Relaxed point defects in Li3NbS4 (I-43m)

Each is one defect in a periodic cell, named by the atoms that it adds and removes. Nearby atoms may have rearranged, and its site needn't be the most stable one. Unless it was free, the lattice is the bulk crystal's, which may come from another functional.

S in place of one Li atom (Li23Nb8S33, charge +2, atomic moments summing to 0.7 μB), loosely relaxed in r2SCAN+rVV10:
64
Lattice="0 0 -10.2637 0 10.2637 0 10.2637 0 0" pbc="T T T"
Nb 8.841 1.503 -9.209
Nb 1.481 8.829 -9.211
S 1.187 1.192 -9.138
S 9.115 9.116 -9.137
S 9.064 3.785 -9.02
S 3.764 9.069 -9.013
S 6.576 1.239 -8.893
Li 3.845 1.397 -8.888
Li 1.4 3.841 -8.881
Li 6.46 3.832 -8.909
S 3.907 3.906 -8.87
S 6.376 6.386 -8.888
Li 3.828 6.467 -8.91
Li 8.901 6.471 -8.902
S 1.235 6.563 -8.9
Li 6.459 8.913 -8.905
S 9.142 1.15 -6.568
Nb 3.695 3.678 -6.554
Nb 6.564 6.585 -6.573
S 1.143 9.138 -6.563
S 0.902 0.899 -6.397
Li 6.227 1.336 -6.36
S 3.821 1.364 -6.373
S 1.376 3.82 -6.371
Li 8.961 3.833 -6.412
Li 1.324 6.219 -6.36
S 8.888 6.379 -6.377
S 6.376 8.904 -6.377
Li 3.822 8.95 -6.415
S 6.338 3.931 -6.32
S 3.931 6.345 -6.321
Li 8.841 8.841 -6.341
S 3.963 3.961 -3.951
S 6.306 6.312 -3.961
Li 8.893 1.348 -3.885
S 6.379 1.363 -3.892
S 8.899 3.883 -3.895
S 1.375 6.382 -3.899
Li 1.342 8.891 -3.888
S 3.881 8.915 -3.89
Li 3.795 1.352 -3.82
Li 1.34 3.803 -3.828
Li 8.938 6.474 -3.827
Li 6.477 8.929 -3.819
S 1.237 1.242 -3.654
Nb 6.582 3.683 -3.695
Nb 3.699 6.602 -3.695
S 9.04 9.041 -3.715
Li 6.389 1.361 -1.35
Nb 1.539 1.554 -1.368
S 6.396 3.883 -1.378
Li 8.925 3.891 -1.381
Li 1.362 6.397 -1.366
S 3.884 6.403 -1.378
Nb 8.769 8.76 -1.396
Li 3.894 8.931 -1.368
S 9.076 1.228 -1.29
Li 3.867 3.869 -1.317
Li 6.422 6.425 -1.314
S 1.223 9.076 -1.292
S 3.818 1.286 -1.221
S 1.285 3.832 -1.223
S 9.021 6.483 -1.235
S 6.491 9.026 -1.232

S in place of one Nb atom (Li24Nb7S33, charge +1), loosely relaxed in r2SCAN+rVV10:
64
Lattice="0 0 -10.2637 0 10.2637 0 10.2637 0 0" pbc="T T T"
S 1.151 1.181 -9.112
Li 6.353 9.016 -9.06
S 9.06 9.087 -9.054
S 6.503 1.235 -8.999
Li 3.777 1.251 -9.029
Li 1.252 3.775 -9.014
S 8.981 3.804 -8.979
Li 3.791 6.396 -8.981
S 1.213 6.478 -9.049
S 3.721 8.997 -9.035
Li 6.379 3.81 -8.912
Nb 1.386 8.775 -8.866
Nb 8.817 1.497 -8.799
S 3.797 3.777 -8.796
S 6.342 6.508 -8.819
Li 8.886 6.522 -8.849
S 3.5 3.493 -6.768
Li 3.592 8.696 -6.676
Li 1.24 1.254 -6.493
S 8.971 1.255 -6.483
S 3.771 1.463 -6.494
S 1.472 3.781 -6.467
Nb 6.442 6.256 -6.503
Li 1.283 6.395 -6.47
S 1.232 8.995 -6.536
Li 6.352 1.282 -6.426
Li 8.841 3.902 -6.437
Li 9.066 9.013 -6.375
S 6.426 3.919 -6.278
S 3.944 6.295 -6.322
S 8.807 6.547 -6.327
S 5.893 8.859 -5.87
S 4.395 8.86 -4.374
Li 3.844 1.278 -3.91
S 6.402 1.484 -3.863
Li 1.351 3.823 -3.887
S 8.97 3.944 -3.854
S 6.375 6.298 -3.892
S 1.459 6.516 -3.922
Li 1.211 9.016 -3.891
S 1.265 1.24 -3.772
Li 8.951 1.382 -3.784
S 3.988 3.919 -3.836
Nb 3.777 6.256 -3.809
Li 9.023 6.53 -3.812
S 9.045 9.068 -3.724
Nb 6.663 3.798 -3.599
Li 6.675 9.254 -3.589
Nb 1.452 1.498 -1.462
Li 3.831 3.879 -1.42
Li 1.42 6.522 -1.38
S 3.944 6.542 -1.449
Nb 8.885 8.804 -1.399
S 3.773 1.25 -1.295
Li 6.473 1.378 -1.311
S 1.288 3.805 -1.286
Li 8.991 3.829 -1.276
S 6.414 3.943 -1.291
Li 6.463 6.532 -1.251
S 9.11 1.222 -1.16
S 9.047 6.511 -1.227
Li 3.918 9.012 -1.198
S 1.212 9.087 -1.209
S 6.555 9.069 -1.221

S in place of one Nb atom (Li24Nb7S33, charge +3), loosely relaxed in r2SCAN+rVV10:
64
Lattice="0 0 -10.2637 0 10.2637 0 10.2637 0 0" pbc="T T T"
S 0.777 1.137 -9.487
Li 3.911 1.27 -9.059
Li 1.189 3.878 -9.073
S 1.21 6.433 -9.054
S 3.645 9.065 -9.065
Li 3.816 6.396 -9.009
Li 6.282 8.959 -9.013
S 9.006 9.078 -8.982
S 6.37 1.227 -8.944
S 8.906 3.761 -8.911
Li 6.306 3.905 -8.897
Nb 1.325 8.7 -8.937
S 3.721 3.754 -8.84
S 6.336 6.496 -8.806
Li 8.843 6.498 -8.784
Nb 8.596 1.495 -8.587
S 3.458 3.494 -6.809
Li 3.573 8.696 -6.691
S 3.682 1.449 -6.58
S 1.199 9.066 -6.618
S 1.427 3.76 -6.538
Nb 6.423 6.241 -6.478
S 8.902 1.221 -6.355
Li 1.202 1.272 -6.355
Li 8.819 4.004 -6.37
Li 1.251 6.4 -6.448
Li 6.215 1.239 -6.32
S 6.41 3.91 -6.257
S 3.931 6.293 -6.336
S 8.804 6.534 -6.304
Li 9.039 8.952 -6.275
S 5.897 8.856 -5.865
S 4.404 8.858 -4.373
Li 3.944 1.241 -4.049
Li 1.367 3.913 -3.955
Li 1.256 8.965 -3.983
S 1.318 1.232 -3.896
Li 8.939 1.415 -3.922
S 4.009 3.911 -3.853
S 6.391 6.295 -3.877
S 1.471 6.506 -3.929
S 6.441 1.471 -3.825
S 9.002 3.921 -3.81
Nb 3.799 6.243 -3.834
Li 9.052 6.55 -3.822
Nb 6.691 3.803 -3.574
Li 6.706 9.242 -3.565
S 9.096 9.159 -3.625
Nb 1.678 1.499 -1.669
S 3.968 6.532 -1.457
S 3.91 1.221 -1.366
S 1.358 3.765 -1.357
Li 3.901 4.004 -1.444
Li 1.487 6.5 -1.423
Li 6.344 1.415 -1.326
S 6.461 3.921 -1.262
Nb 8.956 8.742 -1.316
S 1.286 9.078 -1.26
Li 9.035 3.955 -1.234
Li 6.451 6.547 -1.222
S 9.059 6.474 -1.212
Li 3.994 8.951 -1.225
S 6.647 9.16 -1.173
S 9.523 1.133 -0.743

S in place of one Nb atom (Li24Nb7S33, charge -1), loosely relaxed in r2SCAN+rVV10:
64
Lattice="0 0 -10.2637 0 10.2637 0 10.2637 0 0" pbc="T T T"
S 1.172 1.173 -9.091
S 9.095 9.089 -9.068
S 6.517 1.238 -9.027
Li 3.776 1.296 -8.969
Li 1.294 3.789 -8.97
S 9.016 3.772 -9.007
S 1.24 6.509 -9.024
S 3.765 9.018 -9.007
Li 6.396 3.804 -8.903
Li 3.808 6.401 -8.901
S 6.381 6.381 -8.891
Li 8.931 6.475 -8.893
Li 6.471 8.933 -8.896
Nb 8.821 1.46 -8.804
S 3.825 3.828 -8.761
Nb 1.451 8.811 -8.802
S 3.572 3.569 -6.697
Nb 6.53 6.537 -6.572
Li 1.294 1.296 -6.478
S 9.016 1.258 -6.493
Li 6.394 1.363 -6.461
Li 1.364 6.395 -6.454
Li 8.919 8.92 -6.459
S 1.26 9.015 -6.491
S 3.824 1.505 -6.438
S 1.508 3.827 -6.437
Li 8.778 3.84 -6.425
S 8.899 6.391 -6.371
Li 3.844 8.78 -6.431
S 6.392 8.906 -6.372
S 6.392 3.983 -6.283
S 3.984 6.396 -6.283
Li 3.807 1.358 -3.865
S 6.381 1.373 -3.885
Li 1.36 3.81 -3.869
S 8.9 3.895 -3.874
S 3.984 3.982 -3.87
S 6.345 6.343 -3.922
S 1.389 6.381 -3.884
S 3.9 8.907 -3.87
S 1.239 1.241 -3.757
Li 8.931 1.373 -3.791
Li 8.949 6.448 -3.816
Li 1.375 8.928 -3.788
Li 6.457 8.939 -3.813
S 9.04 9.034 -3.752
Nb 6.53 3.693 -3.727
Nb 3.711 6.54 -3.724
Nb 1.452 1.463 -1.454
Li 3.843 3.834 -1.484
S 6.392 3.893 -1.358
S 3.9 6.394 -1.357
Nb 8.838 8.821 -1.444
Li 6.471 1.369 -1.332
Li 8.92 3.807 -1.346
Li 1.374 6.476 -1.337
Li 6.458 6.453 -1.326
Li 3.816 8.926 -1.338
S 9.094 1.197 -1.177
S 3.764 1.259 -1.247
S 1.26 3.774 -1.25
S 9.04 6.514 -1.231
S 6.529 9.036 -1.229
S 1.196 9.089 -1.177

Li in place of one S atom (Li25Nb8S31, charge +1), loosely relaxed in r2SCAN+rVV10:
64
Lattice="0 0 -10.2637 0 10.2637 0 10.2637 0 0" pbc="T T T"
Nb 9.101 1.536 -9.085
S 1.3 6.46 -9.075
S 9.173 9.081 -9.11
Li 4.145 1.306 -9.012
S 6.625 1.254 -8.955
S 9.084 3.847 -9.016
S 3.791 9.01 -9.029
Li 6.518 3.711 -8.89
Li 1.367 3.939 -8.925
S 3.914 3.87 -8.899
S 6.401 6.403 -8.912
Li 8.939 6.43 -8.9
Li 3.875 6.454 -8.902
Nb 1.502 8.727 -8.867
Li 6.412 9.066 -8.887
S 1.309 1.217 -8.837
Li 8.756 8.93 -6.653
Li 1.339 1.72 -6.605
Nb 3.772 3.708 -6.595
Nb 6.543 6.583 -6.616
Li 6.564 1.33 -6.484
S 9.089 1.27 -6.474
S 1.294 8.948 -6.538
Li 8.962 3.757 -6.428
S 1.417 4.018 -6.362
S 8.866 6.404 -6.37
Li 1.302 6.472 -6.417
S 6.339 8.9 -6.355
Li 3.816 8.956 -6.445
S 3.788 1.398 -6.288
S 6.309 3.966 -6.299
S 3.969 6.333 -6.31
Li 0.131 0.024 -5.165
S 8.855 3.867 -3.87
Li 1.265 3.998 -3.875
S 3.943 3.958 -3.912
S 1.412 6.348 -3.872
S 6.317 6.333 -3.923
Li 8.998 6.504 -3.862
S 3.836 8.9 -3.868
Li 3.944 1.324 -3.754
S 6.308 1.391 -3.844
Li 8.614 1.403 -3.777
Li 6.515 8.995 -3.843
S 9.178 9.111 -3.689
Nb 6.519 3.709 -3.611
Nb 3.764 6.569 -3.63
Li 1.419 8.608 -3.523
S 1.216 3.697 -1.395
Li 1.35 6.284 -1.378
S 3.619 1.223 -1.32
S 9.037 1.199 -1.269
Li 3.758 3.701 -1.344
Li 8.933 3.845 -1.333
S 6.366 3.908 -1.317
S 3.893 6.381 -1.334
Li 6.464 6.456 -1.326
S 9.039 6.5 -1.268
Nb 8.797 8.792 -1.318
Li 3.862 9.006 -1.332
S 6.517 9.028 -1.254
S 1.193 9.145 -1.163
Li 6.203 1.359 -1.14
Nb 1.237 1.424 -0.865

Li in place of one S atom (Li25Nb8S31, charge +3), loosely relaxed in r2SCAN+rVV10:
64
Lattice="0 0 -10.2637 0 10.2637 0 10.2637 0 0" pbc="T T T"
S 9.147 9.144 -9.097
S 6.491 1.274 -9.038
S 9.035 3.782 -9.023
S 1.276 6.48 -9.042
S 3.776 9.034 -9.027
S 1.27 1.266 -8.876
Li 3.977 1.329 -8.9
Nb 8.752 1.503 -8.87
S 3.892 3.885 -8.928
Li 6.472 3.87 -8.912
Li 1.335 3.971 -8.894
S 6.402 6.404 -8.916
Li 8.929 6.433 -8.897
Li 3.871 6.47 -8.914
Nb 1.495 8.74 -8.871
Li 6.43 8.929 -8.903
Li 1.582 1.596 -6.616
Nb 3.781 3.766 -6.625
Nb 6.561 6.573 -6.611
Li 8.821 8.815 -6.614
S 9.049 1.283 -6.532
S 1.281 9.036 -6.534
Li 6.476 1.324 -6.393
S 3.915 1.41 -6.357
Li 8.985 3.833 -6.421
S 1.421 3.923 -6.354
S 8.886 6.374 -6.378
Li 1.315 6.47 -6.394
S 6.377 8.895 -6.381
Li 3.83 8.973 -6.427
S 6.325 3.964 -6.319
S 3.969 6.325 -6.318
Li 0.115 0.108 -5.132
Li 3.987 1.296 -3.881
S 6.341 1.395 -3.867
S 8.878 3.844 -3.868
S 3.947 3.943 -3.919
Li 1.278 3.99 -3.881
S 1.405 6.34 -3.869
S 6.326 6.324 -3.932
Li 8.998 6.469 -3.859
S 3.846 8.882 -3.869
Li 6.476 8.99 -3.857
S 9.169 9.165 -3.679
Nb 6.533 3.74 -3.628
Nb 3.751 6.543 -3.63
Li 8.613 1.428 -3.549
Li 1.43 8.61 -3.544
S 3.645 1.193 -1.39
Li 6.287 1.354 -1.367
S 1.196 3.659 -1.381
Li 3.771 3.77 -1.377
Li 1.36 6.287 -1.37
S 6.366 3.885 -1.331
Li 8.907 3.863 -1.342
S 3.89 6.367 -1.332
Li 6.459 6.459 -1.329
Nb 8.804 8.791 -1.335
Li 3.87 8.907 -1.341
S 9.148 1.195 -1.156
S 9.05 6.511 -1.249
S 1.193 9.149 -1.157
S 6.521 9.051 -1.25
Nb 1.403 1.413 -0.856

Li in place of one S atom (Li25Nb8S31, charge -1), relaxed in r2SCAN+rVV10:
64
Lattice="0 0 -10.2637 0 10.2637 0 10.2637 0 0" pbc="T T T"
Nb 8.634 1.056 -9.214
S 6.363 1.214 -9.056
S 9.134 3.571 -9.052
Li 1.408 4.308 -9.072
Li 8.938 6.163 -9.097
Li 6.63 3.783 -8.957
S 1.249 6.582 -9.031
Li 6.39 8.852 -8.956
S 9.108 8.95 -9.002
S 3.783 9.081 -9.025
Li 3.953 1.354 -8.916
S 3.907 3.87 -8.918
S 6.359 6.33 -8.913
Li 3.8 6.485 -8.946
Nb 1.484 8.893 -8.894
Li 0.544 2.236 -8.032
S 9.134 1.217 -6.698
Nb 3.722 3.663 -6.607
Li 8.884 3.719 -6.551
Nb 6.622 6.557 -6.6
S 1.3 9.115 -6.556
Li 6.63 1.313 -6.487
Li 1.341 6.536 -6.503
Li 3.81 8.9 -6.465
S 3.909 1.352 -6.4
S 1.38 3.829 -6.439
S 6.326 3.919 -6.351
S 8.907 6.356 -6.418
S 6.38 8.866 -6.403
S 3.937 6.293 -6.347
Li 8.991 9.032 -6.202
Li 1.411 1.199 -5.96
Li 8.939 1.173 -4.107
S 3.938 3.923 -3.977
S 6.288 6.27 -3.999
S 6.36 1.356 -3.939
S 8.906 3.851 -3.913
S 1.356 6.325 -3.944
Li 1.195 8.906 -3.853
S 3.859 8.869 -3.905
Li 3.801 1.324 -3.784
Li 6.565 8.904 -3.818
S 1.249 1.238 -3.687
Nb 6.622 3.669 -3.712
Li 1.341 3.766 -3.736
Nb 3.655 6.56 -3.71
Li 8.924 6.557 -3.711
S 9.012 9.013 -3.702
Li 6.389 1.313 -1.418
Nb 1.484 1.377 -1.376
Li 3.81 3.806 -1.368
S 6.381 3.866 -1.405
Li 1.194 6.417 -1.364
S 3.859 6.365 -1.401
Li 6.565 6.451 -1.365
Li 3.804 8.909 -1.36
S 9.108 1.267 -1.32
S 9.011 6.567 -1.255
S 6.397 8.999 -1.27
S 3.782 1.245 -1.188
S 1.3 3.715 -1.157
Li 8.991 4.067 -1.238
Nb 8.716 9.079 -1.191
S 1.196 9.136 -1.135

Li in place of one S atom (Li25Nb8S31, charge -3), loosely relaxed in r2SCAN+rVV10:
64
Lattice="0 0 -10.2637 0 10.2637 0 10.2637 0 0" pbc="T T T"
Li 4.117 1.195 -9.058
Nb 9.133 1.267 -9.108
Li 1.199 4.11 -9.054
Nb 1.26 9.12 -9.105
S 6.588 1.254 -8.972
S 9.044 3.748 -9.001
Li 9.069 6.23 -9.046
S 1.254 6.578 -8.975
S 3.742 9.041 -9
Li 6.227 9.07 -9.048
S 1.344 1.338 -8.864
Li 6.604 3.698 -8.904
S 3.872 3.869 -8.913
S 6.379 6.379 -8.899
Li 3.698 6.6 -8.905
S 9.016 9.014 -8.907
Li 1.493 1.505 -6.621
Nb 3.749 3.738 -6.629
Nb 6.562 6.569 -6.622
Li 6.581 1.314 -6.521
S 9.081 1.304 -6.465
Li 8.995 3.756 -6.544
Li 1.31 6.576 -6.524
Li 3.755 8.988 -6.542
S 1.305 9.073 -6.464
Li 8.875 8.867 -6.37
S 3.9 1.41 -6.295
S 1.418 3.904 -6.292
S 6.309 3.963 -6.308
S 3.967 6.308 -6.308
S 8.867 6.358 -6.31
S 6.362 8.873 -6.311
Li 0.143 0.138 -5.127
S 6.292 1.405 -3.87
Li 8.565 1.372 -3.901
S 8.849 3.854 -3.879
S 3.961 3.958 -3.911
S 1.413 6.291 -3.871
S 6.313 6.311 -3.919
Li 1.374 8.563 -3.892
S 3.856 8.854 -3.878
Li 3.956 1.232 -3.769
Li 1.211 3.959 -3.768
Li 9.019 6.634 -3.711
Li 6.637 9.015 -3.711
S 9.205 9.203 -3.711
Nb 6.533 3.736 -3.583
Nb 3.746 6.54 -3.584
S 3.569 1.19 -1.393
S 1.191 3.574 -1.391
Li 3.648 3.649 -1.366
S 8.932 1.331 -1.285
S 6.356 3.899 -1.309
S 3.904 6.356 -1.309
Li 6.61 6.608 -1.306
S 9.048 6.61 -1.264
S 1.333 8.933 -1.285
S 6.618 9.047 -1.262
Li 6.128 1.198 -1.174
Li 9.032 4.118 -1.203
Li 1.2 6.129 -1.178
Li 4.124 9.033 -1.201
Nb 9.154 9.146 -1.125
Nb 1.085 1.091 -0.89

Li in place of one S atom (Li25Nb8S31, charge +2, atomic moments summing to 0.8 μB), loosely relaxed in r2SCAN+rVV10:
64
Lattice="0 0 -10.2637 0 10.2637 0 10.2637 0 0" pbc="T T T"
S 1.295 6.455 -9.073
S 9.168 9.096 -9.11
S 6.576 1.262 -8.976
Nb 8.941 1.539 -8.991
S 9.065 3.837 -9.012
S 3.78 9.022 -9.032
S 1.266 1.239 -8.854
Li 4.078 1.314 -8.944
Li 6.491 3.784 -8.894
S 3.91 3.87 -8.907
Li 1.368 3.954 -8.905
S 6.4 6.403 -8.91
Li 8.932 6.443 -8.894
Li 3.878 6.455 -8.907
Nb 1.495 8.717 -8.873
Li 6.413 9.001 -8.897
Li 8.776 8.881 -6.651
Li 1.391 1.71 -6.602
Nb 3.777 3.722 -6.601
Nb 6.543 6.585 -6.609
S 9.076 1.276 -6.489
S 1.285 8.963 -6.546
Li 6.531 1.328 -6.441
Li 8.967 3.795 -6.41
S 1.419 4.007 -6.363
S 8.867 6.393 -6.369
Li 1.296 6.473 -6.411
Li 3.817 8.949 -6.441
S 6.35 8.904 -6.367
S 3.808 1.396 -6.315
S 6.311 3.959 -6.303
S 3.97 6.33 -6.309
Li 0.126 0.034 -5.165
S 3.941 3.947 -3.912
S 8.863 3.858 -3.864
Li 1.268 3.998 -3.879
S 1.409 6.346 -3.869
S 6.321 6.328 -3.926
Li 9 6.497 -3.865
S 3.84 8.896 -3.867
Li 3.96 1.32 -3.82
S 6.32 1.39 -3.845
Li 6.505 8.989 -3.848
Li 8.618 1.413 -3.733
S 9.174 9.132 -3.681
Nb 6.524 3.72 -3.616
Nb 3.759 6.564 -3.637
Li 1.423 8.61 -3.532
S 3.648 1.209 -1.354
S 1.208 3.681 -1.381
Li 3.771 3.745 -1.353
Li 1.363 6.288 -1.38
Li 8.915 3.843 -1.34
S 6.365 3.899 -1.32
S 3.895 6.374 -1.337
Li 6.458 6.457 -1.326
S 9.044 6.495 -1.262
Nb 8.804 8.778 -1.324
Li 3.87 8.946 -1.335
S 6.524 9.04 -1.251
S 9.105 1.2 -1.221
Li 6.272 1.361 -1.237
S 1.194 9.148 -1.163
Nb 1.358 1.419 -0.866

Li in place of one S atom (Li25Nb8S31, charge -2, atomic moments summing to 0.9 μB), relaxed in r2SCAN+rVV10:
64
Lattice="0 0 -10.2637 0 10.2637 0 10.2637 0 0" pbc="T T T"
Nb 8.625 1.053 -9.217
S 6.352 1.209 -9.062
S 9.103 3.571 -9.061
Li 1.423 4.307 -9.066
Li 8.967 6.162 -9.095
S 1.271 6.591 -9.051
Li 6.588 3.779 -8.956
Li 3.796 6.475 -8.952
S 9.098 8.944 -9.005
S 3.785 9.084 -9.021
Li 3.938 1.377 -8.893
S 3.904 3.891 -8.923
S 6.378 6.337 -8.912
Nb 1.478 8.923 -8.905
Li 6.374 8.856 -8.949
Li 0.511 2.238 -8.031
S 9.103 1.208 -6.699
Nb 3.748 3.702 -6.568
Nb 6.642 6.556 -6.6
S 1.284 9.105 -6.562
Li 6.587 1.314 -6.491
Li 8.905 3.72 -6.549
S 1.355 3.794 -6.475
Li 1.349 6.493 -6.53
Li 3.803 8.936 -6.46
S 3.905 1.347 -6.379
S 8.929 6.367 -6.414
S 6.388 8.865 -6.4
S 6.368 3.932 -6.338
S 3.956 6.319 -6.346
Li 8.988 9.031 -6.206
Li 1.425 1.204 -5.962
Li 8.967 1.174 -4.108
S 3.956 3.924 -3.951
S 6.305 6.273 -3.996
S 6.378 1.357 -3.933
S 8.928 3.855 -3.902
S 1.349 6.324 -3.945
Li 1.2 8.919 -3.864
S 3.87 8.861 -3.901
Li 3.796 1.317 -3.794
Li 1.349 3.739 -3.778
Li 6.555 8.905 -3.821
S 1.271 1.219 -3.678
Nb 6.641 3.67 -3.714
Nb 3.648 6.543 -3.726
Li 8.928 6.555 -3.714
S 9.002 9.01 -3.707
Li 6.374 1.32 -1.414
S 6.387 3.869 -1.405
Li 1.2 6.406 -1.351
S 3.87 6.369 -1.408
Li 6.555 6.448 -1.364
Li 3.794 8.917 -1.353
S 9.098 1.264 -1.325
Nb 1.478 1.364 -1.346
Li 3.802 3.81 -1.333
S 9.002 6.562 -1.259
S 6.392 8.998 -1.271
S 3.785 1.249 -1.186
S 1.285 3.707 -1.166
Li 8.988 4.063 -1.238
S 1.177 9.115 -1.155
Nb 8.711 9.079 -1.191

Li in place of one Nb atom (Li25Nb7S32, charge -4), relaxed in r2SCAN+rVV10:
64
Lattice="0 0 -10.2637 0 10.2637 0 10.2637 0 0" pbc="T T T"
S 1.134 1.131 -9.133
S 6.493 1.199 -9.065
S 1.202 6.485 -9.063
S 9.065 9.059 -9.096
S 8.986 3.746 -9.046
S 3.869 3.871 -9.04
S 3.74 8.986 -9.046
Li 6.23 3.775 -8.902
Li 3.78 6.234 -8.907
S 6.398 6.396 -8.892
Li 8.941 6.44 -8.864
Li 6.439 8.942 -8.866
Li 3.77 1.5 -8.764
Nb 8.805 1.461 -8.804
Li 1.502 3.799 -8.764
Nb 1.453 8.795 -8.804
Li 3.658 3.668 -6.601
Nb 6.522 6.527 -6.578
S 8.986 1.219 -6.518
Li 6.228 1.367 -6.49
Li 1.501 1.503 -6.475
Li 1.367 6.233 -6.483
Li 8.916 8.917 -6.483
S 1.222 8.983 -6.518
S 3.869 1.227 -6.395
S 1.224 3.873 -6.395
Li 9.1 3.883 -6.38
S 8.889 6.443 -6.353
S 6.443 8.894 -6.354
Li 3.884 9.102 -6.39
S 6.45 3.997 -6.268
S 4 6.448 -6.266
Li 3.779 1.345 -4.033
Li 1.351 3.782 -4.034
S 6.396 1.371 -3.868
S 1.386 6.398 -3.867
S 6.359 6.358 -3.908
S 1.201 1.202 -3.778
Li 8.94 1.402 -3.824
S 8.887 3.912 -3.822
S 4.001 3.997 -3.817
Li 8.939 6.43 -3.833
Li 1.4 8.939 -3.823
S 3.917 8.896 -3.82
Li 6.441 8.93 -3.829
S 9.025 9.02 -3.76
Nb 6.517 3.688 -3.736
Nb 3.706 6.532 -3.734
Nb 1.451 1.461 -1.471
Nb 8.83 8.813 -1.451
S 6.444 3.91 -1.37
S 3.918 6.445 -1.37
S 3.74 1.219 -1.279
Li 6.439 1.398 -1.322
S 1.222 3.747 -1.282
Li 8.918 3.781 -1.35
Li 1.402 6.441 -1.326
Li 6.442 6.436 -1.334
Li 3.79 8.921 -1.344
S 9.063 1.168 -1.206
Li 3.885 3.876 -1.164
S 9.027 6.506 -1.245
S 6.52 9.022 -1.243
S 1.169 9.059 -1.206

Li in place of one Nb atom (Li25Nb7S32, charge -3, atomic moments summing to 0.6 μB), loosely relaxed in r2SCAN+rVV10:
64
Lattice="0 0 -10.2637 0 10.2637 0 10.2637 0 0" pbc="T T T"
S 1.137 1.135 -9.129
S 6.5 1.204 -9.061
S 1.207 6.486 -9.056
S 9.066 9.06 -9.095
S 8.99 3.743 -9.041
S 3.858 3.845 -8.986
S 3.739 8.984 -9.044
Li 6.271 3.771 -8.898
Li 3.776 6.265 -8.894
S 6.388 6.388 -8.89
Li 8.94 6.446 -8.875
Li 6.446 8.941 -8.879
Li 3.782 1.429 -8.836
Nb 8.805 1.455 -8.81
Li 1.439 3.786 -8.826
Nb 1.446 8.79 -8.808
Nb 6.528 6.535 -6.577
S 8.99 1.225 -6.522
Li 1.441 1.441 -6.484
Li 6.269 1.367 -6.494
Li 3.761 3.786 -6.478
Li 1.362 6.265 -6.482
Li 8.923 8.925 -6.486
S 1.227 8.987 -6.519
S 3.857 1.279 -6.42
S 1.268 3.854 -6.412
Li 9.069 3.861 -6.404
S 8.892 6.438 -6.355
S 6.434 8.903 -6.357
Li 3.858 9.063 -6.422
S 6.451 3.998 -6.268
S 3.998 6.452 -6.269
Li 3.776 1.367 -4.001
Li 1.355 3.783 -4
S 6.387 1.375 -3.876
S 1.393 6.391 -3.875
S 6.35 6.355 -3.91
S 1.206 1.209 -3.78
Li 8.939 1.391 -3.819
S 8.893 3.91 -3.828
S 3.998 3.996 -3.813
Li 8.942 6.439 -3.825
Li 1.386 8.937 -3.817
S 3.913 8.911 -3.829
Li 6.452 8.933 -3.82
S 9.027 9.022 -3.766
Nb 6.524 3.687 -3.727
Nb 3.706 6.543 -3.723
Nb 1.447 1.457 -1.474
Nb 8.826 8.81 -1.455
S 6.434 3.908 -1.359
S 3.913 6.436 -1.355
S 3.737 1.221 -1.281
Li 6.445 1.385 -1.323
S 1.227 3.745 -1.279
Li 8.924 3.778 -1.342
Li 1.387 6.448 -1.328
Li 6.452 6.445 -1.332
Li 3.787 8.929 -1.335
S 9.066 1.171 -1.206
Li 3.857 3.842 -1.205
S 9.027 6.499 -1.243
S 6.512 9.024 -1.241
S 1.17 9.06 -1.206

Nb in place of one S atom (Li24Nb9S31, charge +1, atomic moments summing to 1.6 μB), loosely relaxed in r2SCAN+rVV10:
64
Lattice="0 0 -10.2637 0 10.2637 0 10.2637 0 0" pbc="T T T"
Nb 8.659 1.133 -9.319
S 9.053 9.017 -9.162
S 6.339 1.28 -9.101
Li 1.395 4.347 -9.052
Nb 1.474 9.101 -9.05
S 3.798 9.061 -9.067
Li 6.588 3.772 -8.96
S 3.914 3.905 -8.967
Li 6.344 8.933 -8.996
Li 3.984 1.288 -8.943
S 9.296 3.463 -8.93
S 6.398 6.343 -8.946
Li 9.001 6.305 -8.938
Li 3.738 6.548 -8.946
S 1.229 6.686 -8.904
Nb 0.546 1.589 -7.775
Nb 3.955 3.729 -6.681
S 1.263 9.707 -6.695
S 8.83 1.177 -6.551
Li 6.468 1.329 -6.62
Nb 6.575 6.587 -6.647
S 1.42 3.623 -6.513
Li 1.254 6.206 -6.471
Li 3.803 9.001 -6.528
S 4.072 1.4 -6.427
Li 8.912 3.794 -6.42
S 6.391 3.94 -6.379
S 3.913 6.297 -6.371
S 8.889 6.382 -6.4
S 6.364 8.878 -6.435
Li 8.925 8.944 -6.387
Li 2.013 1.502 -5.543
Li 8.959 1.291 -3.994
S 3.935 3.932 -3.984
S 1.356 6.344 -3.961
S 6.259 6.272 -4.018
S 6.364 1.365 -3.92
S 8.864 3.872 -3.898
S 3.852 8.894 -3.943
Li 6.453 8.93 -3.884
Li 8.939 6.418 -3.825
Li 1.309 8.975 -3.848
S 9.028 8.958 -3.812
Nb 6.543 3.665 -3.654
Li 1.253 3.756 -3.667
Nb 3.666 6.577 -3.704
Li 3.852 1.3 -3.621
S 1.209 1.226 -3.53
Nb 8.751 8.745 -1.512
S 9.017 1.159 -1.386
Li 6.311 1.316 -1.362
Li 3.78 3.809 -1.384
S 6.398 3.878 -1.361
S 3.858 6.395 -1.401
Li 6.438 6.428 -1.378
Li 3.792 8.954 -1.363
Li 8.989 3.848 -1.318
Li 1.303 6.405 -1.281
S 9.009 6.455 -1.252
S 6.461 8.976 -1.332
S 3.754 1.27 -1.154
Nb 1.44 1.397 -1.156
S 1.118 9.101 -1.227
S 1.256 3.756 -1.144
